Relaxed point defects in CdTe (P63mc)

Each is one defect in a periodic cell, named by the atoms that it adds and removes. Nearby atoms may have rearranged, and its site needn't be the most stable one. Unless it was free, the lattice is the bulk crystal's, which may come from another functional.

Na in place of one Cd atom (Cd23NaTe24, charge +1), relaxed in r2SCAN+rVV10:
48
Lattice="9.2086 0 -7.5499 -4.6043 7.9748 -7.5499 4.6043 7.9748 7.5499" pbc="T T T"
Cd 2.337 9.253 -11.329
Cd 6.866 9.201 -11.189
Te 4.616 5.339 -8.524
Te 2.288 9.317 -8.496
Te 6.862 9.323 -8.387
Cd 4.592 10.751 -7.592
Cd 7.093 14.533 -7.552
Cd 2.312 6.674 -7.546
Cd 6.891 6.673 -7.49
Cd 9.262 10.384 -7.396
Cd 4.074 2.939 -7.292
Cd 0.365 10.881 -7.321
Na 9.268 3.336 -7.135
Te -2.351 6.666 -4.828
Te 2.381 6.657 -4.756
Te 4.627 10.659 -4.753
Te 6.937 6.598 -4.684
Te 6.958 14.601 -4.738
Te 4.542 2.558 -4.594
Te -0.039 10.533 -4.643
Te 9.331 10.537 -4.584
Te 9.226 2.663 -4.402
Cd -0.003 5.429 -3.932
Cd 6.92 9.291 -3.867
Cd 4.633 5.27 -3.805
Cd 2.36 9.301 -3.792
Cd -0.026 13.22 -3.771
Cd 9.25 13.241 -3.815
Cd 4.635 13.314 -3.827
Cd 9.233 5.337 -3.63
Te -0.052 5.655 -1.177
Te 1.453 1.137 -1.077
Te 12.426 9.113 -1.093
Te 4.556 5.333 -0.98
Te 2.37 9.305 -0.981
Te 6.872 9.281 -1.025
Te -0.029 12.96 -0.965
Te 4.576 13.444 -1.01
Te 9.23 5.489 -0.836
Cd 4.602 10.754 -0.177
Cd 2.127 14.48 -0.09
Cd 2.251 6.671 -0.026
Cd 6.835 6.668 0.038
Te 4.628 10.762 2.633
Te 2.302 6.568 2.787
Te 6.866 6.587 2.831
Cd 2.53 9.223 3.662
Cd 6.721 9.253 3.691

Na in place of one Cd atom (Cd47NaTe48, charge -1), relaxed in r2SCAN+rVV10:
96
Lattice="0 0 15.0999 13.8128 7.9748 0 0 15.9497 0" pbc="T T T"
Cd 9.181 18.584 0.001
Te 4.615 2.665 2.829
Te 2.313 6.669 2.799
Te 6.919 6.663 2.815
Te 11.52 6.678 2.822
Te 9.234 10.638 2.802
Te 0.017 10.658 2.814
Te 4.623 10.653 2.816
Te 2.327 14.648 2.805
Te 6.933 14.633 2.816
Te 11.545 14.637 2.819
Te 9.229 18.625 2.824
Te 0.026 2.675 2.889
Cd 4.609 5.335 3.748
Cd 2.322 9.315 3.746
Cd 6.936 9.33 3.747
Cd 0.023 13.328 3.744
Cd 4.617 13.318 3.748
Cd 9.243 13.296 3.743
Cd 2.293 1.354 3.812
Cd 0.034 5.304 3.793
Cd 9.231 5.34 3.755
Cd 11.557 9.35 3.805
Cd 6.924 17.296 3.757
Cd 11.536 17.291 3.755
Te 4.579 5.305 6.58
Te 2.279 9.292 6.577
Te 6.881 9.287 6.577
Te 11.48 9.286 6.636
Te 4.586 13.276 6.578
Te 9.184 13.275 6.575
Te 13.793 13.288 6.628
Te 2.29 17.255 6.643
Te 6.891 17.258 6.586
Te 11.49 17.27 6.585
Te 9.179 21.247 6.584
Te 13.795 21.25 6.575
Cd 2.284 6.637 7.545
Cd 6.878 6.628 7.537
Cd 4.58 10.616 7.528
Cd 9.171 10.621 7.544
Cd 2.282 14.588 7.549
Cd 6.886 14.598 7.541
Cd 11.479 14.608 7.537
Cd 4.594 18.596 7.542
Cd 9.186 18.589 7.542
Cd 13.792 18.594 7.537
Cd 11.486 22.563 7.536
Cd 13.79 10.62 7.59
Te 11.533 22.582 10.349
Te 0.02 2.679 10.408
Te 4.645 2.686 10.355
Te 2.331 6.671 10.36
Te 6.922 6.663 10.365
Te 0.018 10.655 10.364
Te 4.625 10.653 10.353
Te 9.213 10.664 10.358
Te 2.323 14.623 10.364
Te 6.93 14.636 10.368
Te 11.507 14.653 10.351
Te 9.226 18.626 10.369
Cd 4.622 5.337 11.336
Cd 9.225 5.335 11.329
Cd 0.007 5.375 11.329
Cd 2.324 9.329 11.316
Cd 6.925 9.324 11.318
Cd 11.507 9.296 11.309
Cd 0.025 13.311 11.341
Cd 4.63 13.309 11.323
Cd 9.232 13.31 11.343
Cd 2.358 17.288 11.329
Cd 6.93 17.294 11.334
Cd 11.533 17.304 11.33
Te 11.385 9.221 14.09
Te 2.285 9.335 14.138
Te 6.84 9.28 14.139
Te 4.615 13.255 14.143
Te 13.795 13.358 14.11
Te 2.349 17.235 14.111
Te 9.157 21.218 14.15
Te 4.576 5.292 14.161
Te 9.211 13.274 14.163
Te 6.914 17.25 14.153
Te 11.481 17.303 14.15
Te 13.793 21.274 14.163
Cd 6.869 6.621 15.087
Cd 11.446 6.628 15.087
Cd 2.258 6.659 15.052
Cd 4.577 10.622 15.093
Cd 9.17 10.58 15.057
Na 13.752 10.599 15.065
Cd 2.318 14.627 15.058
Cd 6.907 14.591 15.087
Cd 11.528 14.632 15.082
Cd 4.584 18.555 15.095
Cd 13.789 18.617 15.086
